Relaxed surfaces of Y2Ni7Zn7Pt48 (Fm-3m)

Miller indices refer to the conventional cell with roughly a = 15.6 Å. A slab's termination, or an adsorbate's site, needn't be the most stable one. Unless it was free, the lattice is the bulk crystal's, which may come from another functional.

A (111) slab (7 Ni, 48 Pt, 2 Y and 7 Zn atoms, net moment 7.9 μB), relaxed in RPBE with the first 32 atoms held:
64
Lattice="11.2018 0 0 -5.6009 9.7009 0 0 0 22.217" pbc="T T F"
Pt 5.601 1.597 6.396
Pt 4.185 4.05 6.397
Pt 7.017 4.05 6.397
Zn 0 6.466 6.416
Pt 0 1.632 6.507
Pt -1.384 4.017 6.473
Pt 1.384 4.017 6.473
Pt -2.813 6.493 6.473
Pt 2.813 6.493 6.473
Pt -4.188 8.885 6.506
Pt -1.43 8.89 6.472
Pt 1.43 8.89 6.472
Pt 4.188 8.885 6.506
Ni 2.825 1.63 6.572
Ni 8.377 1.63 6.572
Ni 5.601 6.436 6.572
Pt 4.167 0.751 8.742
Pt 7.035 0.751 8.742
Zn 0 3.237 8.739
Pt 2.734 3.233 8.742
Y 5.601 3.234 8.742
Pt 8.468 3.233 8.742
Pt -1.399 5.659 8.74
Pt 1.399 5.659 8.74
Pt 4.168 5.717 8.742
Pt 7.034 5.717 8.742
Zn -2.798 8.083 8.739
Pt 0 8.083 8.74
Zn 2.798 8.083 8.739
Pt 1.392 0.804 8.755
Pt 9.81 0.804 8.755
Pt 5.601 8.094 8.755
Ni 0 0 11.009
Ni 5.601 0.012 10.997
Pt -1.382 2.403 10.971
Pt 1.382 2.403 10.971
Ni 2.811 4.844 10.997
Ni 8.391 4.844 10.997
Pt 0 4.86 11.006
Pt -4.211 7.302 10.971
Pt -1.392 7.271 11.006
Pt 1.392 7.271 11.006
Pt 4.211 7.302 10.971
Pt -2.828 9.696 10.971
Pt 2.828 9.696 10.971
Pt 4.143 2.392 11.057
Pt 7.059 2.392 11.057
Pt 5.601 4.917 11.057
Pt 0 1.595 13.226
Pt -1.484 3.99 13.199
Pt 1.484 3.99 13.199
Pt -2.887 6.421 13.2
Pt 2.887 6.421 13.2
Pt -4.22 8.904 13.226
Pt 4.22 8.904 13.226
Pt -1.403 8.99 13.199
Pt 1.403 8.99 13.199
Pt 5.601 1.625 13.263
Pt 4.207 4.038 13.263
Pt 6.994 4.038 13.263
Zn 2.779 1.605 13.478
Zn 8.423 1.605 13.478
Zn 5.601 6.492 13.478
Y 0 6.467 13.64

A (111) slab (7 Ni, 48 Pt, 2 Y and 7 Zn atoms, net moment 8 μB), relaxed in RPBE with the first 32 atoms held:
64
Lattice="11.2018 0 0 -5.6009 9.7009 0 0 0 22.217" pbc="T T F"
Y 0 6.467 6.091
Zn 2.782 1.607 6.221
Zn 8.42 1.607 6.221
Zn 5.601 6.488 6.22
Pt 5.601 1.619 6.418
Pt 4.204 4.039 6.418
Pt 6.998 4.039 6.418
Pt 0 1.591 6.452
Pt -1.477 3.999 6.485
Pt 1.477 3.999 6.485
Pt -2.875 6.421 6.486
Pt 2.875 6.421 6.486
Pt -4.222 8.903 6.451
Pt 4.222 8.903 6.451
Pt -1.399 8.979 6.485
Pt 1.399 8.979 6.485
Pt 4.167 2.406 8.634
Pt 7.035 2.406 8.634
Pt 5.601 4.89 8.635
Ni 0 0 8.689
Pt 2.784 0 8.689
Ni 5.601 0 8.689
Pt 8.418 0 8.689
Pt -1.392 2.411 8.689
Pt 1.392 2.411 8.689
Pt 0 4.811 8.743
Ni -2.8 4.85 8.689
Ni 2.8 4.85 8.689
Pt -4.209 7.29 8.689
Pt -1.434 7.295 8.743
Pt 1.434 7.295 8.743
Pt 4.209 7.29 8.689
Pt 1.393 0.804 10.921
Pt 4.177 0.753 10.916
Pt 7.025 0.753 10.916
Pt 9.809 0.804 10.921
Pt 2.74 3.24 10.916
Pt 8.462 3.24 10.916
Pt 4.165 5.708 10.916
Pt 7.037 5.708 10.916
Pt 5.601 8.093 10.921
Zn 0 3.223 10.999
Y 5.601 3.234 11.018
Pt -1.392 5.664 10.956
Pt 1.392 5.664 10.956
Zn -2.81 8.09 10.999
Pt 0 8.075 10.957
Zn 2.81 8.09 10.999
Ni 2.83 1.632 13.102
Ni 8.372 1.632 13.102
Ni 5.601 6.43 13.102
Pt 0 1.624 13.184
Pt -1.39 4.012 13.212
Pt 1.39 4.012 13.212
Pt -2.821 6.491 13.212
Pt 2.821 6.491 13.212
Pt -4.195 8.889 13.185
Pt -1.431 8.898 13.213
Pt 1.431 8.898 13.213
Pt 4.195 8.889 13.185
Pt 5.601 1.589 13.313
Pt 4.177 4.055 13.313
Pt 7.024 4.055 13.313
Zn 0 6.466 13.281

A (111) slab with H added as an adsorbate (1 H, 7 Ni, 48 Pt, 2 Y and 7 Zn atoms, net moment 9 μB), relaxed in RPBE with the first 32 atoms held:
65
Lattice="-5.6009 9.7009 0 -5.6009 -9.7009 0 0 0 22.217" pbc="T T F"
Y -5.601 -3.234 6.091
Zn -8.42 1.607 6.221
Zn -2.782 1.607 6.221
Zn -5.601 6.488 6.22
Pt -5.601 1.619 6.418
Pt -6.998 4.039 6.418
Pt -4.204 4.039 6.418
Pt -5.601 -8.11 6.452
Pt -7.077 -5.702 6.485
Pt -4.124 -5.702 6.485
Pt -8.476 -3.28 6.486
Pt -2.726 -3.28 6.486
Pt -9.823 -0.798 6.451
Pt -1.379 -0.798 6.451
Pt -7 -0.722 6.485
Pt -4.202 -0.722 6.485
Pt -7.035 2.406 8.634
Pt -4.167 2.406 8.634
Pt -5.601 4.89 8.635
Pt -4.209 -7.29 8.689
Pt -5.601 -4.89 8.743
Ni -2.8 -4.85 8.689
Pt -7.035 -2.406 8.743
Pt -4.167 -2.406 8.743
Pt -1.392 -2.411 8.689
Pt -8.418 0 8.689
Ni -5.601 0 8.689
Pt -2.784 0 8.689
Ni 0 0 8.689
Pt -1.392 2.411 8.689
Ni -2.8 4.85 8.689
Pt -4.209 7.29 8.689
Pt -5.601 -1.628 10.95
Pt -9.809 0.803 10.92
Pt -7.022 0.754 10.912
Pt -4.179 0.754 10.912
Pt -1.393 0.803 10.92
Pt -8.453 3.243 10.917
Pt -2.749 3.243 10.917
Pt -7.043 5.7 10.909
Pt -4.159 5.7 10.909
Pt -5.601 8.085 10.921
Zn -5.601 -6.483 10.995
Pt -6.994 -4.042 10.954
Pt -4.208 -4.042 10.954
Zn -8.411 -1.612 10.996
Zn -2.79 -1.612 10.996
Y -5.601 3.242 11.062
Ni -8.392 1.606 13.098
Ni -2.81 1.606 13.098
Ni -5.601 6.47 13.086
Pt -5.601 -8.088 13.187
Pt -7.001 -5.705 13.206
Pt -4.2 -5.705 13.206
Pt -8.422 -3.232 13.208
Pt -2.78 -3.232 13.208
Pt -9.796 -0.828 13.188
Pt -7.037 -0.829 13.208
Pt -4.165 -0.829 13.208
Pt -1.405 -0.828 13.188
Zn -5.601 -3.254 13.273
Pt -5.601 1.525 13.319
Pt -7.035 4.01 13.408
Pt -4.167 4.01 13.408
H -5.601 4.167 14.419

A (111) slab with H added as an adsorbate (1 H, 7 Ni, 48 Pt, 2 Y and 7 Zn atoms, net moment 9.2 μB), relaxed in RPBE with the first 32 atoms held:
65
Lattice="-5.6009 9.7009 0 -5.6009 -9.7009 0 0 0 22.217" pbc="T T F"
Y -5.601 -3.234 6.091
Zn -8.42 1.607 6.221
Zn -2.782 1.607 6.221
Zn -5.601 6.488 6.22
Pt -5.601 1.619 6.418
Pt -6.998 4.039 6.418
Pt -4.204 4.039 6.418
Pt -5.601 -8.11 6.452
Pt -7.077 -5.702 6.485
Pt -4.124 -5.702 6.485
Pt -8.476 -3.28 6.486
Pt -2.726 -3.28 6.486
Pt -9.823 -0.798 6.451
Pt -1.379 -0.798 6.451
Pt -7 -0.722 6.485
Pt -4.202 -0.722 6.485
Pt -7.035 2.406 8.634
Pt -4.167 2.406 8.634
Pt -5.601 4.89 8.635
Pt -4.209 -7.29 8.689
Pt -5.601 -4.89 8.743
Ni -2.8 -4.85 8.689
Pt -7.035 -2.406 8.743
Pt -4.167 -2.406 8.743
Pt -1.392 -2.411 8.689
Pt -8.418 0 8.689
Ni -5.601 0 8.689
Pt -2.784 0 8.689
Ni 0 0 8.689
Pt -1.392 2.411 8.689
Ni -2.8 4.85 8.689
Pt -4.209 7.29 8.689
Pt -9.809 0.804 10.919
Pt -7.021 0.755 10.914
Pt -4.181 0.755 10.914
Pt -1.393 0.804 10.919
Pt -8.457 3.244 10.913
Pt -2.744 3.244 10.913
Pt -7.037 5.703 10.913
Pt -4.164 5.703 10.913
Pt -5.601 8.093 10.919
Zn -5.601 -6.479 10.996
Pt -6.994 -4.038 10.952
Pt -4.207 -4.038 10.952
Zn -8.412 -1.611 10.996
Pt -5.601 -1.624 10.952
Zn -2.79 -1.611 10.996
Y -5.601 3.233 11.055
Ni -8.407 1.614 13.096
Ni -2.795 1.614 13.096
Ni -5.601 6.473 13.096
Pt -5.601 -8.075 13.188
Pt -6.994 -5.687 13.208
Pt -4.208 -5.687 13.208
Pt -8.423 -3.213 13.208
Pt -2.779 -3.213 13.208
Pt -9.794 -0.813 13.187
Pt -7.029 -0.801 13.208
Pt -4.172 -0.801 13.208
Pt -1.408 -0.813 13.187
Zn -5.601 -3.234 13.271
Pt -5.601 1.567 13.377
Pt -7.044 4.067 13.377
Pt -4.158 4.067 13.377
H -5.601 3.231 14.241

A (111) slab with H added as an adsorbate (1 H, 7 Ni, 48 Pt, 2 Y and 7 Zn atoms, net moment 8.9 μB), relaxed in RPBE with the first 32 atoms held:
65
Lattice="-5.6009 9.7009 0 -5.6009 -9.7009 0 0 0 22.217" pbc="T T F"
Zn -5.601 -3.235 6.416
Pt -5.601 1.597 6.396
Pt -7.017 4.05 6.397
Pt -4.185 4.05 6.397
Pt -5.601 -8.069 6.507
Pt -6.985 -5.684 6.473
Pt -4.217 -5.684 6.473
Pt -8.414 -3.208 6.473
Pt -2.787 -3.208 6.473
Pt -9.789 -0.816 6.506
Pt -7.031 -0.811 6.472
Pt -4.171 -0.811 6.472
Pt -1.413 -0.816 6.506
Ni -8.377 1.63 6.572
Ni -2.825 1.63 6.572
Ni -5.601 6.436 6.572
Zn -5.601 -6.464 8.739
Pt -7 -4.042 8.74
Pt -4.202 -4.042 8.74
Zn -8.399 -1.618 8.739
Pt -5.601 -1.618 8.74
Zn -2.803 -1.618 8.739
Pt -7.035 0.751 8.742
Pt -4.167 0.751 8.742
Pt -8.468 3.233 8.742
Y -5.601 3.234 8.742
Pt -2.734 3.233 8.742
Pt -7.034 5.717 8.742
Pt -4.168 5.717 8.742
Pt -9.81 0.804 8.755
Pt -1.392 0.804 8.755
Pt -5.601 8.094 8.755
Pt -6.977 -7.298 10.965
Pt -4.207 -7.28 10.992
Pt -5.595 -4.843 11.009
Pt -6.994 -2.429 11.003
Pt -4.204 -2.434 11.009
Pt -1.4 -2.417 10.992
Ni -11.2 -0.001 10.998
Pt -8.435 -0.001 10.966
Ni -5.6 0.008 10.989
Pt -2.769 -0.009 10.966
Ni -8.389 4.844 11.004
Ni -2.807 4.845 10.989
Pt -4.217 7.305 10.966
Pt -7.052 2.386 11.058
Pt -4.137 2.388 11.051
Pt -5.592 4.914 11.058
Pt -5.604 -8.11 13.216
Pt -7.085 -5.713 13.193
Pt -8.499 -3.283 13.191
Pt -9.819 -0.799 13.22
Pt -1.38 -0.793 13.216
Pt -7.008 -0.699 13.191
Pt -4.197 -0.708 13.193
Pt -4.126 -5.732 13.265
Pt -2.699 -3.261 13.265
Pt -5.584 1.62 13.258
Pt -6.968 4.024 13.254
Pt -4.194 4.025 13.258
Zn -8.421 1.603 13.469
Zn -2.77 1.599 13.481
Zn -5.599 6.491 13.469
Y -5.629 -3.217 13.617
H -3.546 -4.422 14.349

A (111) slab with OH added as an adsorbate (1 H, 7 Ni, 1 O, 48 Pt, 2 Y and 7 Zn atoms, net moment 8.2 μB), relaxed in RPBE with the first 32 atoms held:
66
Lattice="-5.6009 9.7009 0 -5.6009 -9.7009 0 0 0 22.217" pbc="T T F"
Zn -5.601 -3.235 6.416
Pt -5.601 1.597 6.396
Pt -7.017 4.05 6.397
Pt -4.185 4.05 6.397
Pt -5.601 -8.069 6.507
Pt -6.985 -5.684 6.473
Pt -4.217 -5.684 6.473
Pt -8.414 -3.208 6.473
Pt -2.787 -3.208 6.473
Pt -9.789 -0.816 6.506
Pt -7.031 -0.811 6.472
Pt -4.171 -0.811 6.472
Pt -1.413 -0.816 6.506
Ni -8.377 1.63 6.572
Ni -2.825 1.63 6.572
Ni -5.601 6.436 6.572
Zn -5.601 -6.464 8.739
Pt -7 -4.042 8.74
Pt -4.202 -4.042 8.74
Zn -8.399 -1.618 8.739
Pt -5.601 -1.618 8.74
Zn -2.803 -1.618 8.739
Pt -7.035 0.751 8.742
Pt -4.167 0.751 8.742
Pt -8.468 3.233 8.742
Y -5.601 3.234 8.742
Pt -2.734 3.233 8.742
Pt -7.034 5.717 8.742
Pt -4.168 5.717 8.742
Pt -9.81 0.804 8.755
Pt -1.392 0.804 8.755
Pt -5.601 8.094 8.755
Pt -6.982 -7.297 10.968
Pt -4.218 -7.297 10.969
Pt -5.601 -4.833 11.003
Pt -9.81 -2.399 10.968
Pt -6.984 -2.435 11.004
Pt -4.216 -2.435 11.004
Pt -1.391 -2.399 10.968
Pt -8.427 -0.006 10.968
Ni -5.6 0.006 10.985
Pt -2.773 -0.006 10.968
Ni 0.001 0 11.007
Ni -8.396 4.848 10.985
Ni -2.805 4.848 10.985
Pt -7.058 2.392 11.051
Pt -4.142 2.392 11.051
Pt -5.6 4.917 11.051
Pt -5.6 -8.103 13.224
Pt -7.072 -5.697 13.181
Pt -4.128 -5.696 13.181
Pt -8.47 -3.276 13.181
Pt -2.731 -3.276 13.182
Pt -9.817 -0.799 13.223
Pt -1.383 -0.799 13.223
Pt -6.998 -0.727 13.181
Pt -4.203 -0.727 13.182
Pt -5.6 1.618 13.249
Pt -7 4.042 13.249
Pt -4.201 4.042 13.249
Zn -8.422 1.605 13.458
Zn -2.778 1.605 13.458
Zn -5.6 6.492 13.458
Y -5.601 -3.232 14.193
O -5.606 -3.21 16.193
H -5.617 -3.173 17.155
